Relaxed crystal structures

C4H4O3N2 (P212121), relaxed in r2SCAN+rVV10:
{"group": "P2_12_12_1", "cell": {"a": 4.78, "b": 7.009, "c": 14.479}, "sites": [["C", "4a", 0.0317, 0.1691, 0.1268], ["C", "4a", 0.041, 0.3652, 0.0783], ["C", "4a", 0.1676, 0.1478, 0.8251], ["C", "4a", 0.2464, 0.8404, 0.9111], ["H", "4a", 0.0466, 0.8048, 0.8798], ["H", "4a", 0.093, 0.2572, 0.3861], ["H", "4a", 0.2313, 0.8307, 0.9859], ["H", "4a", 0.2149, 0.4293, 0.7794], ["O", "4a", 0.0473, 0.6045, 0.7145], ["O", "4a", 0.194, 0.0388, 0.1178], ["O", "4a", 0.21, 0.4209, 0.0227], ["N", "4a", 0.1818, 0.9649, 0.3861], ["N", "4a", 0.1973, 0.6795, 0.3167]]}

Cs2(NO2)(NO3) (Ima2), relaxed in r2SCAN+rVV10:
{"group": "Ima2", "cell": {"a": 17.125, "b": 6.551, "c": 5.897}, "sites": [["Cs", "8c", 0.1153, 0.0064, 0], ["N", "4a", 0, 0, 0.491], ["N", "4b", 0.25, 0.026, 0.4525], ["O", "4b", 0.25, 0.1788, 0.323], ["O", "8c", -0.0016, 0.1611, 0.607], ["O", "8c", 0.1864, 0.55, 0.0149]]}

CdGaON (Pna21), relaxed in r2SCAN+rVV10:
{"group": "Pna2_1", "cell": {"a": 5.83, "b": 6.871, "c": 5.351}, "sites": [["Ga", "4a", 0.0725, 0.135, 0], ["Cd", "4a", 0.419, 0.1159, 0.5046], ["N", "4a", 0.3855, 0.1505, 0.9156], ["O", "4a", 0.0505, 0.0962, 0.3551]]}

Dy2O2(CN2) (P-3m1), relaxed in r2SCAN+rVV10:
{"group": "P-3m1", "cell": {"a": 3.691, "c": 8.141}, "sites": [["Dy", "2d", "1/3", "2/3", 0.3227], ["C", "1a", 0, 0, 0], ["O", "2d", "1/3", "2/3", 0.6025], ["N", "2c", 0, 0, 0.1507]]}

Zr7O11N2 (P1), relaxed in r2SCAN+rVV10:
{"group": "P1", "cell": {"a": 8.062, "b": 8.068, "c": 8.099, "alpha": 72.79, "beta": 72.28, "gamma": 72.5}, "sites": [["Zr", "1a", 0, 0, 0], ["Zr", "1a", 0.0147, 0.8396, 0.6359], ["Zr", "1a", 0.0845, 0.5774, 0.2845], ["Zr", "1a", 0.1577, 0.3863, 0.9204], ["Zr", "1a", 0.2135, 0.1875, 0.585], ["Zr", "1a", 0.3317, 0.945, 0.2349], ["Zr", "1a", 0.396, 0.6948, 0.893], ["Zr", "1a", 0.4418, 0.5102, 0.5357], ["Zr", "1a", 0.522, 0.3166, 0.1826], ["Zr", "1a", 0.6054, 0.1013, 0.7925], ["Zr", "1a", 0.6923, 0.8858, 0.4112], ["Zr", "1a", 0.7479, 0.7009, 0.0451], ["Zr", "1a", 0.8071, 0.4907, 0.715], ["Zr", "1a", 0.8945, 0.2252, 0.339], ["O", "1a", 0.116, 0.0534, 0.4415], ["O", "1a", 0.1211, 0.1437, 0.1161], ["O", "1a", 0.2015, 0.9401, 0.7668], ["O", "1a", 0.2086, 0.8005, 0.1159], ["O", "1a", 0.2505, 0.7345, 0.445], ["O", "1a", 0.2724, 0.5977, 0.7634], ["O", "1a", 0.2865, 0.4713, 0.0771], ["O", "1a", 0.309, 0.4173, 0.3917], ["O", "1a", 0.443, 0.0654, 0.4044], ["O", "1a", 0.4838, 0.1448, 0.0587], ["O", "1a", 0.5133, 0.8712, 0.9412], ["O", "1a", 0.5668, 0.7606, 0.2766], ["O", "1a", 0.5788, 0.7007, 0.63], ["O", "1a", 0.6412, 0.3878, 0.3507], ["O", "1a", 0.6489, 0.3514, 0.6934], ["O", "1a", 0.7798, 0.1264, 0.1884], ["O", "1a", 0.8848, 0.792, 0.195], ["O", "1a", 0.9215, 0.6899, 0.5096], ["O", "1a", 0.9507, 0.5982, 0.8256], ["O", "1a", 0.9514, 0.4744, 0.1575], ["O", "1a", 0.9847, 0.3667, 0.4857], ["O", "1a", 0.9965, 0.2627, 0.8233], ["N", "1a", 0.3518, 0.2651, 0.7179], ["N", "1a", 0.6282, 0.5181, 0.9775], ["N", "1a", 0.7759, 0.021, 0.5473], ["N", "1a", 0.8459, 0.931, 0.8741]]}

ZnGaON (Pca21), relaxed in r2SCAN+rVV10:
{"group": "Pca2_1", "cell": {"a": 5.546, "b": 6.393, "c": 5.193}, "sites": [["Zn", "4a", 0.0794, 0.1334, 0], ["Ga", "4a", 0.0875, 0.6169, 0.0004], ["O", "4a", 0.0737, 0.1323, 0.39], ["N", "4a", 0.0903, 0.6187, 0.3691]]}
